Relaxed structures from a DFT study of gaseous LaF2; name: lanthanum difluoride

They can include metastable forms and fragments. An ion may have rearranged or come apart. Learned potentials proposed many of the starting structures.

The neutral form of LaF2 (2 F and 1 La atoms, doublet), relaxed in ωB97X-D3(BJ):
3
pbc="F F F"
La 0.33 0.664 0.272
F -1.643 0.041 0.747
F 1.313 -0.705 -1.019

The cation of LaF2 (2 F and 1 La atoms, charge +1, singlet), relaxed in ωB97X-D3(BJ):
3
pbc="F F F"
La 0.351 0.659 0.226
F -1.546 0.091 0.794
F 1.195 -0.75 -1.02

The anion of LaF2 (2 F and 1 La atoms, charge -1, singlet), relaxed in ωB97X-D3(BJ):
3
pbc="F F F"
La 0.382 0.698 0.25
F -1.626 0.101 0.809
F 1.244 -0.8 -1.059
